Relaxed crystal structures

Ni3Ga7 (Im-3m), relaxed in PBEsol:
{"group": "Im-3m", "cell": {"a": 8.338}, "sites": [["Ni", "12e", 0.3502, 0, 0], ["Ga", "12d", 0.25, 0, 0.5], ["Ga", "16f", 0.1611, 0.1611, 0.1611]]}
